Relaxed structures from a DFT study of interstitial H in amorphous Ga-Zn oxide (Ga:Zn = 5:1)

They can include metastable forms and reference structures, such as a clean host or a free molecule. Learned potentials proposed many of the starting structures, and made any amorphous part.

A periodic cell (Ga60HO102Zn12, charge -1), relaxed in HSE06:
175
Lattice="12.8299 0 0 0 12.8299 0 0 0 12.8299" pbc="T T T"
Ga 5.444 3.695 0.139
O 10.084 4.717 0.117
O 12.234 6.736 0.161
Ga 1.271 7.631 0.222
O 9.931 12.51 0.167
Ga 11.258 8.373 0.287
O 0.258 9.237 0.342
O 0.121 4.085 0.39
Ga 5.523 6.937 0.434
O 3.108 3.26 0.579
O 12.772 11.79 0.555
O 3.806 0.66 0.67
Ga 0.255 2.289 0.82
O 4.73 5.288 0.821
O 4.306 8.233 0.836
O 11.405 1.633 1.015
Ga 8.557 4.141 0.972
Ga 3.788 11.755 1.033
Ga 7.162 1.321 1.111
Ga 2.902 5.029 1.128
O 5.536 11.096 1.124
Ga 11.654 5.164 1.205
Ga 8.789 11.46 1.249
O 8.784 2.314 1.316
Ga 8.426 8.259 1.441
Ga 11.406 12.631 1.435
O 5.857 2.555 1.504
O 6.859 7.204 1.621
Ga 3.197 1.863 1.814
Zn 0.818 10.408 1.804
O 2.712 10.624 1.895
O 1.818 7.765 2.016
O 7.942 9.964 2.076
O 7.513 12.643 2.076
O 1.374 1.673 2.209
O 11.119 8.81 2.191
Zn 3.45 8.864 2.499
O 10.265 11.52 2.47
O 7.947 4.508 2.612
O 9.113 6.926 2.57
Zn 10.222 2.25 2.689
O 11.101 3.958 2.651
O 2.172 5.031 2.804
Ga 6.507 11.027 2.817
O 12.153 6.199 2.851
Zn 6.376 3.44 3.227
Ga 7.387 6.192 3.165
Ga 1.14 6.551 3.176
O 12.041 0.46 3.3
O 3.772 2.423 3.435
Ga 10.654 7.459 3.365
O 12.776 10.401 3.529
Ga 10.924 10.221 3.586
O 4.604 12.392 3.574
O 5.331 9.787 3.709
Ga 0.879 0.951 3.907
O 5.914 5.137 3.931
O 9.481 1.124 4.194
O 6.446 1.795 4.241
Zn 2.389 3.678 4.194
Ga 11.401 4.806 4.251
O 2.757 9.7 4.317
Ga 4.706 1.174 4.417
O 4.206 7.332 4.477
O 10.027 8.894 4.531
O 7.258 11.652 4.512
Ga 7.774 0.585 4.562
O 7.246 7.372 4.609
Ga 4.123 10.958 4.59
Ga 10.979 0.24 4.8
Ga 1.176 10.659 4.79
O 1.805 12.396 4.761
O 1.12 2.452 4.92
O 10.557 6.315 4.883
O 1.354 7.06 4.883
Ga 5.711 8.464 5.024
Ga 4.721 5.699 5.135
O 10.645 3.495 5.421
O 0.09 4.752 5.411
O 10.891 11.353 5.394
Ga 2.719 8.222 5.55
Ga 8.542 8.401 5.517
O 3.542 4.375 5.647
O 12.219 0.973 5.966
Ga 12.447 2.941 5.958
O 7.055 9.392 5.983
O 3.957 1.414 6.122
O 1.217 9.612 6.267
Ga 7.23 11.274 6.391
O 4.165 11.402 6.378
O 7.423 0.384 6.481
Ga 1.079 5.937 6.507
O 4.414 8.79 6.479
Ga 10.856 6.724 6.619
Zn 2.718 12.745 6.582
Ga 4.208 3.094 6.784
O 5.384 6.084 6.913
O 6.109 3.261 6.972
O 2.531 7.052 7.041
O 9.411 7.762 7.021
Ga 10.024 3.775 7.201
O 12.559 7.193 7.203
O 8.822 10.64 7.199
Ga 10.543 11.174 7.221
Ga 7.225 1.843 7.55
O 8.372 5.248 7.481
Ga 6.635 4.943 7.647
Ga 0.19 8.931 7.573
O 11.723 2.781 7.691
O 1.188 12.293 7.749
Ga 12.483 0.657 7.815
O 10.816 5.336 7.842
Ga 4.634 10.183 7.843
O 8.912 2.465 7.888
O 1.213 4.607 7.905
Ga 4.188 7.201 7.883
O 11.505 9.851 8.143
O 6.399 10.767 8.097
O 10.87 12.709 8.177
Ga 7.881 9.654 8.506
O 3.791 3.409 8.555
Ga 8.994 6.618 8.677
O 7.538 7.873 8.96
O 4.565 8.638 8.992
O 1.302 9.209 8.999
Ga 1.657 10.995 8.998
Zn 12.826 3.406 9.149
O 3.499 11.234 9.086
Zn 9.827 1.282 9.214
O 6.291 1.674 9.202
Ga 2.517 4.801 9.175
Zn 12.038 6.187 9.288
O 0.228 1.46 9.399
O 3.581 6.243 9.398
O 6.308 4.643 9.491
O 10.536 7.395 9.45
Ga 5.246 3.147 9.654
Ga 10.677 9.159 9.755
Zn 2.235 7.673 9.949
O 9.074 10.033 9.872
O 8.532 12.823 9.949
O 0.891 6.291 10.176
Zn 6.01 8.091 10.185
O 8.922 5.401 10.31
O 2.982 0.881 10.544
O 11.937 4.525 10.545
Ga 6.976 0.635 10.594
O 0.865 11.602 10.617
Ga 1.102 0.607 10.711
O 1.922 3.81 10.671
Ga 3.93 12.131 10.658
O 9.973 2.472 10.824
H 10.898 11.799 10.784
Ga 7.232 5.34 10.975
Ga 9.362 11.544 11.036
O 5.717 12.203 11.02
Ga 10.203 4.265 11.101
O 11.528 9.434 11.326
O 4.705 3.021 11.391
O 6.187 6.716 11.545
O 5.553 9.407 11.525
Ga 0.707 5.038 11.598
Ga 2.865 2.476 11.668
O 2.321 8.46 11.689
Ga 12.765 10.638 11.928
O 3.429 11.086 12.097
O 7.431 1.364 12.16
O 1.181 1.648 12.198
Ga 3.835 9.268 12.206
Ga 6.282 10.886 12.267
O 8.07 11.034 12.32
Zn 9.637 1.523 12.442
O 7.188 4.292 12.498
O 1.996 5.926 12.684
O 9.466 8.337 12.821

A periodic cell (Ga60HO102Zn12, charge -1), relaxed in r2SCAN:
175
Lattice="12.8299 0 0 0 12.8299 0 0 0 12.8299" pbc="T T T"
O 9.533 8.497 0.046
O 10.064 12.32 0.049
Ga 1.183 7.613 0.061
Ga 5.506 3.72 0.184
O 10.097 4.764 0.203
O 12.187 6.652 0.3
O 0.1 4.024 0.365
Ga 5.512 6.912 0.404
Ga 11.236 8.244 0.537
O 2.963 3.258 0.583
O 3.876 0.703 0.707
Ga 0.334 2.21 0.7
O 0.08 11.652 0.719
O 4.78 5.254 0.947
O 4.19 8.028 0.947
O 11.457 1.538 0.963
Ga 8.587 4.096 1.015
Ga 3.813 11.796 1.006
Ga 7.18 1.294 1.133
Ga 2.937 5.027 1.139
O 5.562 11.1 1.154
O 8.838 2.261 1.342
Ga 11.684 5.071 1.301
Ga 8.848 11.396 1.266
Ga 8.401 8.263 1.44
O 5.893 2.54 1.53
O 2.816 10.328 1.454
Ga 11.531 12.562 1.486
O 6.877 7.189 1.586
Ga 3.174 1.895 1.811
Zn 0.852 10.04 1.76
O 1.533 7.983 1.946
O 7.593 12.616 2.083
O 1.361 1.599 2.171
O 7.993 9.937 2.161
O 11.285 8.771 2.336
O 10.318 11.497 2.466
O 7.964 4.498 2.646
O 9.144 6.949 2.562
Zn 3.502 8.757 2.578
Zn 10.319 2.156 2.688
O 11.118 3.895 2.727
O 2.171 5.15 2.807
Ga 6.547 11.011 2.808
O 12.114 6.15 2.96
Ga 1.085 6.649 3.132
Ga 7.395 6.194 3.163
O 11.996 0.543 3.336
Zn 6.374 3.45 3.259
O 3.727 2.481 3.439
Ga 10.642 7.452 3.465
O 0.016 10.475 3.483
O 4.514 12.396 3.499
O 5.375 9.777 3.714
Ga 10.999 10.25 3.652
Ga 0.861 1.036 3.91
O 5.925 5.154 3.958
O 9.472 1.126 4.226
O 6.41 1.766 4.205
Zn 2.345 3.763 4.191
O 2.783 9.767 4.218
Ga 11.356 4.804 4.328
Ga 4.654 1.176 4.366
O 4.213 7.36 4.461
O 7.212 11.659 4.522
Ga 7.762 0.595 4.571
O 7.279 7.394 4.6
O 10.053 8.927 4.59
Ga 4.191 10.964 4.584
Ga 1.211 10.738 4.782
O 1.791 12.487 4.777
Ga 10.98 0.298 4.863
O 1.002 2.586 4.873
O 1.364 7.088 4.859
O 10.482 6.326 4.972
Ga 5.736 8.468 5.048
Ga 4.721 5.718 5.161
O 10.981 11.371 5.365
O 10.562 3.545 5.516
Ga 2.711 8.273 5.535
O 12.822 4.826 5.577
Ga 8.562 8.403 5.562
O 3.527 4.394 5.654
O 12.212 1.051 6.029
O 3.944 1.409 6.089
Ga 12.359 2.997 6.074
O 7.066 9.373 6.053
O 1.27 9.576 6.188
Ga 7.232 11.295 6.401
O 4.243 11.438 6.35
O 7.484 0.391 6.488
Ga 1.104 5.989 6.541
O 4.412 8.831 6.473
Zn 2.773 12.735 6.607
Ga 4.24 3.084 6.748
Ga 10.899 6.8 6.678
O 6.139 3.215 6.903
O 5.383 6.071 6.957
O 2.56 7.097 7.029
O 9.42 7.812 7.103
O 8.845 10.658 7.178
Ga 10.584 11.124 7.169
Ga 9.94 3.894 7.315
O 12.604 7.248 7.27
O 8.342 5.214 7.534
Ga 7.244 1.843 7.569
Ga 0.308 8.992 7.599
O 1.232 12.073 7.619
Ga 6.591 4.861 7.731
Ga 12.698 0.525 7.766
O 11.593 2.932 7.818
Ga 4.207 7.252 7.9
Ga 4.645 10.237 7.859
O 8.923 2.447 7.976
O 1.247 4.749 8.01
O 10.729 5.507 7.996
O 11.527 9.8 8.069
O 6.415 10.813 8.094
O 11.047 12.612 8.152
O 3.853 3.388 8.521
Ga 7.835 9.603 8.455
Ga 9.028 6.63 8.742
Zn 9.965 1.165 9.005
O 7.497 7.836 8.989
O 4.608 8.694 9.005
O 1.383 9.28 9.041
O 0.697 1.522 9.072
Zn 0.123 3.424 9.098
Ga 1.728 11.095 9.143
O 3.569 11.367 9.058
O 6.411 1.513 9.228
Ga 2.687 4.748 9.156
O 3.559 6.311 9.424
Zn 12.072 6.296 9.367
O 6.284 4.362 9.504
O 10.54 7.497 9.663
Ga 10.647 9.28 9.692
Ga 5.102 2.747 9.784
O 8.976 10.046 9.834
Zn 2.264 7.724 10.017
O 8.902 12.825 10.165
O 8.885 5.416 10.347
Zn 5.968 8.085 10.269
O 3.773 1.257 10.419
O 11.962 4.547 10.541
O 0.744 6.585 10.497
Ga 7.191 0.487 10.586
O 1.918 3.87 10.633
O 0.877 11.774 10.637
Ga 4.118 12.298 10.594
Ga 0.024 0.811 10.74
H 11.003 2.248 10.898
Ga 7.141 5.186 10.922
O 5.942 12.017 10.89
O 10.065 2.585 10.975
O 11.14 10.491 11.021
Ga 10.248 4.483 11.189
Ga 9.443 11.345 11.201
O 4.651 3.361 11.456
O 6.137 6.598 11.514
Ga 2.863 2.457 11.603
Ga 0.728 5.039 11.613
O 2.319 8.578 11.741
O 5.514 9.216 11.793
Ga 12.741 10.822 11.902
O 1.246 1.575 12.044
O 3.624 11.228 12.007
O 7.505 1.286 12.174
Ga 6.264 10.794 12.275
O 8.063 10.926 12.406
Zn 9.639 1.377 12.498
O 7.257 4.239 12.52
Ga 3.736 9.372 12.513
O 2.002 5.937 12.725
O 12.789 9.146 12.768

A periodic cell (Ga60HO102Zn12, charge -1), relaxed in HSE06:
175
Lattice="12.8299 0 0 0 12.8299 0 0 0 12.8299" pbc="T T T"
Ga 1.181 7.608 0.069
O 9.538 8.481 0.065
O 10.056 12.314 0.05
Ga 5.507 3.719 0.188
O 10.093 4.778 0.216
O 12.188 6.655 0.31
O 0.089 4.02 0.36
Ga 5.512 6.902 0.414
Ga 11.24 8.241 0.548
O 2.953 3.246 0.578
O 3.863 0.691 0.719
Ga 0.324 2.205 0.688
O 0.062 11.652 0.705
O 4.764 5.249 0.936
O 4.213 8.047 0.937
O 11.454 1.528 0.964
Ga 8.585 4.1 1.019
Ga 3.815 11.785 0.995
Ga 7.192 1.301 1.138
Ga 2.925 5.011 1.134
O 5.562 11.101 1.153
O 8.842 2.271 1.349
Ga 11.687 5.071 1.305
Ga 8.842 11.395 1.263
Ga 8.398 8.263 1.449
O 2.806 10.334 1.446
O 5.909 2.545 1.53
Ga 11.52 12.556 1.477
O 6.882 7.178 1.586
Zn 0.846 10.05 1.747
Ga 3.151 1.884 1.805
O 1.541 7.969 1.946
O 7.59 12.611 2.068
O 1.343 1.591 2.161
O 7.985 9.94 2.156
O 11.288 8.766 2.343
O 10.317 11.487 2.457
O 7.971 4.51 2.647
O 9.136 6.964 2.582
Zn 3.481 8.766 2.556
Zn 10.323 2.162 2.696
O 11.124 3.902 2.734
O 2.166 5.139 2.801
Ga 6.549 11.019 2.811
O 12.117 6.152 2.957
Ga 1.088 6.637 3.132
Ga 7.395 6.197 3.171
O 11.984 0.545 3.334
Zn 6.395 3.452 3.264
O 3.713 2.459 3.428
Ga 10.642 7.454 3.469
O 0.016 10.474 3.479
O 4.518 12.394 3.519
Ga 11 10.249 3.647
O 5.386 9.786 3.723
Ga 0.85 1.033 3.901
O 5.937 5.154 3.966
O 9.469 1.124 4.24
O 6.409 1.771 4.216
Zn 2.355 3.753 4.196
O 2.793 9.765 4.218
Ga 11.366 4.812 4.33
Ga 4.654 1.178 4.363
O 4.227 7.353 4.475
O 7.21 11.679 4.527
Ga 7.76 0.609 4.6
O 7.275 7.394 4.608
O 10.05 8.93 4.586
Ga 4.201 10.958 4.591
Ga 1.219 10.73 4.767
O 1.773 12.483 4.77
Ga 10.979 0.297 4.863
O 0.992 2.58 4.86
O 1.379 7.079 4.853
O 10.508 6.335 4.974
Ga 5.738 8.472 5.048
Ga 4.736 5.715 5.171
O 10.974 11.371 5.357
O 10.567 3.558 5.518
Ga 2.721 8.265 5.527
O 3.556 4.378 5.648
O 0.006 4.821 5.567
Ga 8.561 8.403 5.555
O 12.207 1.053 6.027
O 7.074 9.381 6.04
O 3.947 1.414 6.085
Ga 12.36 2.998 6.063
O 1.263 9.569 6.17
Ga 7.24 11.295 6.398
O 4.232 11.428 6.354
O 7.48 0.396 6.504
Ga 1.099 5.995 6.54
O 4.415 8.832 6.467
Zn 2.773 12.733 6.591
Ga 10.895 6.803 6.685
Ga 4.255 3.078 6.755
O 6.149 3.211 6.928
O 5.383 6.063 6.969
O 2.563 7.095 7.017
O 9.413 7.805 7.092
O 8.847 10.66 7.175
Ga 10.586 11.115 7.156
Ga 9.952 3.889 7.319
O 12.602 7.252 7.26
Ga 7.259 1.846 7.59
O 8.34 5.209 7.559
Ga 0.311 8.993 7.586
O 1.239 12.076 7.623
Ga 6.591 4.86 7.749
Ga 12.701 0.519 7.756
O 11.607 2.943 7.801
Ga 4.202 7.251 7.894
Ga 4.648 10.232 7.857
O 8.943 2.437 7.982
O 1.253 4.754 8.006
O 10.724 5.507 7.992
O 11.529 9.796 8.059
O 6.418 10.807 8.08
O 11.053 12.603 8.128
Ga 7.839 9.609 8.448
O 3.862 3.392 8.524
Ga 9.022 6.634 8.743
Zn 9.983 1.142 9.017
O 7.508 7.849 8.992
O 4.622 8.687 8.988
O 1.384 9.284 9.023
O 0.687 1.517 9.063
Zn 0.128 3.423 9.089
Ga 1.73 11.095 9.141
O 3.571 11.357 9.068
O 6.423 1.529 9.248
Ga 2.687 4.748 9.152
O 3.543 6.316 9.413
Zn 12.056 6.294 9.376
O 6.283 4.372 9.521
O 10.534 7.507 9.644
Ga 10.643 9.287 9.678
Ga 5.104 2.754 9.792
O 8.981 10.059 9.82
Zn 2.243 7.72 10.02
O 8.899 12.824 10.177
Zn 5.974 8.088 10.269
O 3.772 1.255 10.422
O 8.883 5.434 10.364
O 11.953 4.549 10.546
O 0.731 6.578 10.502
Ga 7.195 0.497 10.6
O 1.921 3.875 10.63
O 0.863 11.76 10.629
Ga 4.122 12.297 10.592
Ga 0.004 0.807 10.726
H 10.977 2.289 10.898
Ga 7.142 5.196 10.934
O 5.943 12.036 10.904
O 10.05 2.615 11.003
O 11.133 10.479 11.021
Ga 10.243 4.503 11.204
Ga 9.441 11.342 11.202
O 4.653 3.342 11.467
O 6.138 6.603 11.524
Ga 2.854 2.452 11.596
Ga 0.724 5.035 11.61
O 2.322 8.562 11.749
O 5.512 9.238 11.771
Ga 12.73 10.817 11.897
O 1.232 1.579 12.03
O 3.627 11.223 12.002
O 7.516 1.288 12.185
Ga 6.265 10.801 12.277
O 8.064 10.918 12.403
Zn 9.648 1.377 12.504
O 7.254 4.248 12.528
Ga 3.743 9.368 12.493
O 1.988 5.928 12.732
O 12.789 9.146 12.774

A periodic cell (Ga60HO102Zn12, charge -1), relaxed in r2SCAN:
175
Lattice="12.8299 0 0 0 12.8299 0 0 0 12.8299" pbc="T T T"
Ga 5.51 3.582 0.118
O 10.016 4.567 0.111
O 9.475 8.613 0.081
O 10.133 12.249 0.09
O 11.804 6.554 0.157
O 0.045 3.973 0.375
Ga 5.518 6.858 0.397
O 2.957 3.24 0.624
Ga 11.163 8.257 0.596
O 3.802 0.686 0.717
Ga 0.424 2.213 0.832
O 0.059 11.378 0.774
Ga 8.503 3.965 0.934
O 4.845 5.176 0.919
Ga 7.157 1.247 1.018
O 11.565 1.446 1.02
O 4.136 7.907 0.98
Ga 3.807 11.784 1.001
O 8.768 2.164 1.203
Ga 3.022 5.02 1.171
Ga 11.53 4.99 1.231
O 5.549 11.096 1.174
Ga 8.857 11.429 1.309
Ga 8.35 8.305 1.468
O 2.897 10.25 1.469
O 5.862 2.507 1.557
O 6.836 7.22 1.616
Ga 11.596 12.438 1.551
O 1.309 7.951 1.733
Ga 3.26 1.906 1.871
Zn 0.93 9.904 1.873
O 7.58 12.641 2.107
O 7.979 9.967 2.203
O 1.439 1.623 2.276
O 11.293 8.753 2.366
Zn 10.198 2.109 2.512
O 9.131 6.967 2.549
O 10.31 11.466 2.539
O 7.952 4.483 2.572
Zn 3.864 8.811 2.64
O 11.065 3.825 2.7
O 2.213 5.182 2.816
Ga 6.541 11.066 2.816
O 12.078 6.099 2.887
Ga 1.058 6.659 3.014
Ga 7.407 6.173 3.145
Zn 6.353 3.443 3.217
O 12.114 0.374 3.317
O 3.805 2.518 3.485
Ga 10.642 7.403 3.47
O 4.582 12.412 3.524
O 0.015 10.393 3.565
O 5.386 9.791 3.742
Ga 10.992 10.219 3.724
Ga 0.893 0.994 3.979
O 5.959 5.146 3.975
O 9.494 1.131 4.129
Zn 2.369 3.786 4.173
O 2.794 9.782 4.191
O 6.444 1.796 4.256
Ga 11.358 4.758 4.279
Ga 4.702 1.189 4.413
O 4.27 7.395 4.424
Ga 7.788 0.594 4.51
O 7.236 11.655 4.529
O 7.308 7.375 4.617
O 10.101 8.856 4.644
Ga 4.168 11.003 4.606
O 1.378 7.154 4.734
Ga 10.983 0.284 4.777
Ga 1.221 10.74 4.823
O 1.871 12.455 4.785
O 1.119 2.552 4.911
O 10.451 6.244 4.969
Ga 4.729 5.738 5.136
Ga 5.798 8.483 5.093
O 10.894 11.393 5.396
O 0.032 4.819 5.476
Ga 2.74 8.305 5.47
O 10.615 3.497 5.555
Ga 8.607 8.33 5.601
O 3.529 4.429 5.654
O 12.22 1.022 5.915
Ga 12.467 2.981 6.021
O 3.948 1.405 6.118
O 7.158 9.364 6.085
O 1.336 9.627 6.251
Ga 1.105 6.075 6.413
Ga 7.283 11.314 6.4
O 4.177 11.453 6.368
O 7.528 0.403 6.456
O 4.452 8.851 6.456
Ga 4.223 3.097 6.729
Ga 10.923 6.691 6.701
Zn 2.726 12.756 6.651
O 6.123 3.229 6.882
O 2.582 7.13 6.927
O 5.359 6.102 6.95
Ga 9.642 3.984 7.088
O 12.589 7.299 7.074
O 9.463 7.721 7.156
Ga 10.571 11.299 7.229
O 8.852 10.73 7.283
Ga 7.225 1.833 7.537
O 8.267 5.283 7.463
Ga 0.234 9.001 7.554
O 1.125 12.203 7.644
Ga 6.521 4.869 7.722
Ga 12.634 0.78 7.807
O 12.257 2.691 7.831
Ga 4.599 10.251 7.843
O 8.927 2.482 7.869
O 10.772 5.251 7.878
Ga 4.168 7.261 7.889
O 1.231 4.931 7.952
O 11.485 9.882 8.042
O 6.365 10.838 8.041
O 11.006 12.8 8.225
O 3.804 3.366 8.505
Ga 7.765 9.661 8.485
Zn 12.364 4.414 8.738
Ga 8.953 6.686 8.781
O 7.439 7.865 8.976
O 4.56 8.701 9.002
O 1.267 9.291 9.036
O 3.485 11.355 9.035
Ga 2.624 4.708 9.127
Ga 1.634 11.122 9.107
Zn 9.872 1.298 9.185
O 6.393 1.509 9.183
O 0.855 1.237 9.405
O 3.439 6.318 9.388
H 0.982 2.194 9.48
O 6.241 4.36 9.476
Ga 10.579 9.366 9.622
O 10.491 7.554 9.668
Ga 5.068 2.707 9.782
O 8.877 10.021 9.905
Zn 2.203 7.765 9.958
O 8.814 12.817 10.247
O 8.858 5.415 10.292
Zn 5.908 8.109 10.29
O 3.789 1.22 10.437
Ga 7.105 0.487 10.62
O 1.884 3.796 10.605
O 11.851 4.706 10.613
Ga 4.123 12.247 10.562
O 0.904 11.658 10.732
O 5.945 11.868 10.731
O 9.923 2.452 10.78
Ga 7.107 5.182 10.886
O 0.723 6.676 10.851
Zn 11.63 6.726 10.909
O 11.093 10.565 10.937
Ga 0.095 0.598 11.022
Ga 10.117 4.209 11.098
Ga 9.378 11.338 11.256
O 4.556 3.421 11.403
O 6.122 6.596 11.49
Ga 2.894 2.408 11.652
Ga 0.775 4.891 11.66
O 2.377 8.614 11.685
O 5.529 9.162 11.891
Ga 12.681 10.667 11.897
Zn 10.73 1.144 11.989
O 3.689 11.205 12.019
O 6.693 1.371 12.116
O 1.302 1.535 12.168
Ga 6.208 10.81 12.261
O 7.207 4.207 12.444
O 12.623 8.911 12.448
O 7.992 11.05 12.467
Ga 3.742 9.336 12.588
Ga 1.196 7.559 12.667
O 1.973 5.848 12.806

A periodic cell (Ga60HO102Zn12, charge -1), relaxed in HSE06:
175
Lattice="12.8299 0 0 0 12.8299 0 0 0 12.8299" pbc="T T T"
Ga 5.507 3.586 0.123
O 10.013 4.559 0.111
O 9.478 8.596 0.1
O 10.124 12.238 0.093
O 11.788 6.547 0.163
O 0.036 3.965 0.369
Ga 5.521 6.852 0.402
O 2.96 3.233 0.619
Ga 11.164 8.25 0.609
O 3.804 0.675 0.736
Ga 0.409 2.204 0.818
O 0.047 11.372 0.768
Ga 8.498 3.97 0.935
O 4.829 5.179 0.907
Ga 7.161 1.257 1.025
O 11.558 1.435 1.024
O 4.157 7.924 0.973
Ga 3.81 11.775 0.989
O 8.763 2.176 1.222
Ga 3.01 5.01 1.167
Ga 11.528 4.982 1.23
O 5.548 11.091 1.172
Ga 8.851 11.423 1.307
Ga 8.347 8.307 1.478
O 2.898 10.25 1.461
Ga 11.587 12.428 1.546
O 5.876 2.52 1.559
O 6.841 7.213 1.616
O 1.301 7.942 1.729
Ga 3.234 1.897 1.864
Zn 0.929 9.899 1.867
O 7.574 12.634 2.086
O 7.97 9.971 2.2
O 1.42 1.617 2.261
O 11.296 8.746 2.373
Zn 10.196 2.115 2.524
O 10.31 11.453 2.534
O 7.959 4.498 2.571
O 9.123 6.982 2.569
Zn 3.888 8.835 2.629
O 11.064 3.833 2.705
O 2.207 5.175 2.81
Ga 6.543 11.079 2.817
O 12.077 6.099 2.888
Ga 1.057 6.652 3.011
Zn 6.378 3.447 3.222
Ga 7.406 6.18 3.151
O 12.105 0.368 3.314
O 3.788 2.495 3.475
Ga 10.641 7.402 3.475
O 4.593 12.406 3.548
O 0.017 10.392 3.561
O 5.395 9.796 3.748
Ga 10.997 10.215 3.722
Ga 0.882 0.993 3.967
O 5.969 5.149 3.982
O 9.491 1.124 4.143
Zn 2.378 3.779 4.175
O 2.806 9.786 4.193
O 6.444 1.8 4.265
Ga 11.366 4.764 4.281
Ga 4.703 1.191 4.408
O 4.283 7.393 4.432
Ga 7.787 0.607 4.542
O 7.234 11.673 4.534
O 7.306 7.374 4.628
O 10.1 8.856 4.642
Ga 4.182 10.996 4.621
O 1.39 7.148 4.726
Ga 10.984 0.277 4.776
Ga 1.23 10.737 4.809
O 1.855 12.457 4.78
O 1.094 2.556 4.882
O 10.465 6.247 4.971
Ga 4.742 5.74 5.141
Ga 5.803 8.486 5.096
O 10.894 11.39 5.395
O 0.035 4.82 5.476
Ga 2.748 8.301 5.457
O 10.618 3.509 5.56
O 3.553 4.419 5.645
Ga 8.61 8.33 5.598
O 12.212 1.023 5.914
Ga 12.464 2.98 6.013
O 3.95 1.414 6.111
O 7.167 9.371 6.076
O 1.327 9.623 6.231
Ga 1.1 6.085 6.409
O 4.455 8.857 6.447
Ga 7.29 11.314 6.397
O 4.17 11.447 6.377
O 7.519 0.407 6.47
Zn 2.727 12.756 6.637
Ga 4.232 3.096 6.733
Ga 10.922 6.691 6.702
O 6.126 3.23 6.901
O 2.588 7.128 6.91
O 5.358 6.096 6.958
Ga 9.639 3.988 7.088
O 12.585 7.308 7.061
O 9.46 7.712 7.15
Ga 10.575 11.296 7.224
O 8.855 10.736 7.279
O 8.267 5.28 7.48
Ga 0.235 9.008 7.54
Ga 7.227 1.838 7.551
Ga 6.522 4.871 7.734
O 1.134 12.211 7.653
Ga 12.634 0.777 7.8
O 12.289 2.688 7.82
Ga 4.604 10.248 7.844
O 8.93 2.483 7.863
O 10.772 5.25 7.87
Ga 4.162 7.259 7.882
O 1.231 4.948 7.952
O 11.486 9.882 8.039
O 6.37 10.83 8.03
O 11.008 12.799 8.212
O 3.809 3.374 8.506
Ga 7.771 9.665 8.476
Zn 12.364 4.413 8.729
Ga 8.953 6.691 8.787
O 7.453 7.877 8.98
O 4.575 8.692 8.984
O 1.273 9.295 9.014
O 3.49 11.347 9.045
Ga 2.621 4.711 9.122
Ga 1.64 11.122 9.107
Zn 9.872 1.293 9.185
O 6.4 1.523 9.196
O 0.834 1.23 9.411
O 3.423 6.324 9.375
H 0.971 2.181 9.482
O 6.241 4.37 9.486
Ga 10.576 9.367 9.615
O 10.488 7.559 9.669
Ga 5.068 2.714 9.785
O 8.884 10.034 9.888
Zn 2.185 7.764 9.962
O 8.859 5.415 10.299
Zn 5.913 8.111 10.289
O 8.814 12.822 10.264
O 3.788 1.222 10.438
Ga 7.107 0.497 10.63
O 1.885 3.806 10.604
O 11.847 4.71 10.609
Ga 4.125 12.25 10.563
O 0.895 11.64 10.728
O 5.944 11.887 10.749
O 9.943 2.454 10.775
Ga 7.111 5.188 10.895
O 0.714 6.676 10.864
Zn 11.622 6.725 10.918
O 11.085 10.554 10.939
Ga 0.099 0.582 11.028
Ga 10.12 4.207 11.1
Ga 9.376 11.333 11.255
O 4.56 3.409 11.41
O 6.131 6.603 11.498
Ga 2.89 2.416 11.643
Ga 0.766 4.891 11.658
O 2.38 8.601 11.691
O 5.521 9.181 11.871
Ga 12.668 10.661 11.897
Zn 10.719 1.136 11.995
O 3.685 11.206 12.014
O 6.712 1.38 12.124
O 1.304 1.538 12.163
Ga 6.212 10.811 12.263
O 7.202 4.216 12.452
O 12.617 8.906 12.454
O 7.996 11.03 12.462
Ga 3.744 9.337 12.577
Ga 1.194 7.556 12.669
O 1.953 5.839 12.815
